Relaxed crystal structures

Mg5B4 (P6/mmm), relaxed in r2SCAN:
{"group": "P6/mmm", "cell": {"a": 3.125, "c": 15.345}, "sites": [["Mg", "1a", 0, 0, 0], ["Mg", "2e", 0, 0, 0.1912], ["Mg", "2e", 0, 0, 0.4041], ["B", "4h", "1/3", "2/3", 0.2974]]}

Mg5B4 (P-3m1), relaxed in r2SCAN:
{"group": "P-3m1", "cell": {"a": 3.122, "c": 14.554}, "sites": [["Mg", "1a", 0, 0, 0], ["Mg", "2c", 0, 0, 0.2304], ["Mg", "2d", "1/3", "2/3", 0.4111], ["B", "2d", "1/3", "2/3", 0.1191], ["B", "2d", "1/3", "2/3", 0.8813]]}

Mg5B4 (Immm), relaxed in r2SCAN:
{"group": "Immm", "cell": {"a": 3.564, "b": 21.9, "c": 3.112}, "sites": [["Mg", "2a", 0, 0, 0], ["Mg", "4h", 0, 0.1175, 0.5], ["Mg", "4h", 0, 0.2947, 0.5], ["B", "4g", 0, 0.4576, 0], ["B", "4h", 0, 0.4219, 0.5]]}

Mg5B4 (Immm), relaxed in r2SCAN:
{"group": "Immm", "cell": {"a": 3.605, "b": 21.421, "c": 3.126}, "sites": [["Mg", "2a", 0, 0, 0], ["Mg", "4g", 0, 0.411, 0], ["Mg", "4h", 0, 0.2922, 0.5], ["B", "4g", 0, 0.133, 0], ["B", "4h", 0, 0.165, 0.5]]}

Mg5B4 (P-6m2), relaxed in r2SCAN:
{"group": "P-6m2", "cell": {"a": 3.091, "c": 119.053}, "sites": [["Mg", "1a", 0, 0, 0], ["Mg", "2g", 0, 0, 0.0294], ["Mg", "2g", 0, 0, 0.0589], ["Mg", "2g", 0, 0, 0.0883], ["Mg", "2g", 0, 0, 0.1178], ["Mg", "2g", 0, 0, 0.1472], ["Mg", "2g", 0, 0, 0.1767], ["Mg", "2g", 0, 0, 0.2059], ["Mg", "2g", 0, 0, 0.2345], ["Mg", "2h", "1/3", "2/3", 0.2567], ["Mg", "2g", 0, 0, 0.2787], ["Mg", "2h", "1/3", "2/3", 0.3008], ["Mg", "2g", 0, 0, 0.323], ["Mg", "2h", "1/3", "2/3", 0.3451], ["Mg", "2g", 0, 0, 0.3673], ["Mg", "2h", "1/3", "2/3", 0.3894], ["Mg", "2g", 0, 0, 0.4115], ["Mg", "2h", "1/3", "2/3", 0.4336], ["Mg", "2g", 0, 0, 0.4558], ["Mg", "2h", "1/3", "2/3", 0.4779], ["Mg", "1b", 0, 0, 0.5], ["B", "2h", "1/3", "2/3", 0.0147], ["B", "2i", "2/3", "1/3", 0.0147], ["B", "2h", "1/3", "2/3", 0.0441], ["B", "2i", "2/3", "1/3", 0.0441], ["B", "2h", "1/3", "2/3", 0.0736], ["B", "2i", "2/3", "1/3", 0.0736], ["B", "2h", "1/3", "2/3", 0.103], ["B", "2i", "2/3", "1/3", 0.103], ["B", "2h", "1/3", "2/3", 0.1325], ["B", "2i", "2/3", "1/3", 0.1325], ["B", "2h", "1/3", "2/3", 0.1619], ["B", "2i", "2/3", "1/3", 0.1619], ["B", "2h", "1/3", "2/3", 0.1914], ["B", "2i", "2/3", "1/3", 0.1914], ["B", "2h", "1/3", "2/3", 0.2207], ["B", "2i", "2/3", "1/3", 0.2207]]}

Mg5B4 (R-3m), relaxed in r2SCAN:
{"group": "R-3m", "cell": {"a": 3.124, "c": 43.559}, "sites": [["Mg", "3a", 0, 0, 0], ["Mg", "6c", 0, 0, 0.0769], ["Mg", "6c", 0, 0, 0.1962], ["B", "6c", 0, 0, 0.3729], ["B", "6c", 0, 0, 0.2936]]}

Mg5B4 (Pmmm), no spin, relaxed in r2SCAN:
{"group": "Pmmm", "cell": {"a": 3.496, "b": 92.336, "c": 3.095}, "sites": [["Mg", "1a", 0, 0, 0], ["Mg", "2n", 0, 0.0288, 0.5], ["Mg", "2m", 0, 0.0575, 0], ["Mg", "2n", 0, 0.0863, 0.5], ["Mg", "2m", 0, 0.115, 0], ["Mg", "2n", 0, 0.1438, 0.5], ["Mg", "2m", 0, 0.1725, 0], ["Mg", "2n", 0, 0.201, 0.5], ["Mg", "2m", 0, 0.2293, 0], ["Mg", "2p", 0.5, 0.2508, 0.5], ["Mg", "2m", 0, 0.2731, 0], ["Mg", "2p", 0.5, 0.2958, 0.5], ["Mg", "2m", 0, 0.3185, 0], ["Mg", "2p", 0.5, 0.3412, 0.5], ["Mg", "2m", 0, 0.3638, 0], ["Mg", "2p", 0.5, 0.3865, 0.5], ["Mg", "2m", 0, 0.4092, 0], ["Mg", "2p", 0.5, 0.4318, 0.5], ["Mg", "2m", 0, 0.4546, 0], ["Mg", "2p", 0.5, 0.4773, 0.5], ["Mg", "1e", 0, 0.5, 0], ["B", "2p", 0.5, 0.0096, 0.5], ["B", "2o", 0.5, 0.0192, 0], ["B", "2o", 0.5, 0.0384, 0], ["B", "2p", 0.5, 0.0479, 0.5], ["B", "2p", 0.5, 0.0671, 0.5], ["B", "2o", 0.5, 0.0767, 0], ["B", "2o", 0.5, 0.0959, 0], ["B", "2p", 0.5, 0.1055, 0.5], ["B", "2p", 0.5, 0.1246, 0.5], ["B", "2o", 0.5, 0.1342, 0], ["B", "2o", 0.5, 0.1534, 0], ["B", "2p", 0.5, 0.1629, 0.5], ["B", "2p", 0.5, 0.1823, 0.5], ["B", "2o", 0.5, 0.1915, 0], ["B", "2o", 0.5, 0.2113, 0], ["B", "2p", 0.5, 0.2197, 0.5]]}

Mg5B4 (R-3m), relaxed in r2SCAN:
{"group": "R-3m", "cell": {"a": 3.108, "c": 132.478}, "sites": [["Mg", "3a", 0, 0, 0], ["Mg", "6c", 0, 0, 0.1172], ["Mg", "6c", 0, 0, 0.1567], ["Mg", "6c", 0, 0, 0.1964], ["Mg", "6c", 0, 0, 0.2362], ["Mg", "6c", 0, 0, 0.2618], ["Mg", "6c", 0, 0, 0.2878], ["Mg", "6c", 0, 0, 0.3135], ["B", "6c", 0, 0, 0.0322], ["B", "6c", 0, 0, 0.0585], ["B", "6c", 0, 0, 0.0849], ["B", "6c", 0, 0, 0.3656], ["B", "6c", 0, 0, 0.3919], ["B", "6c", 0, 0, 0.4182]]}
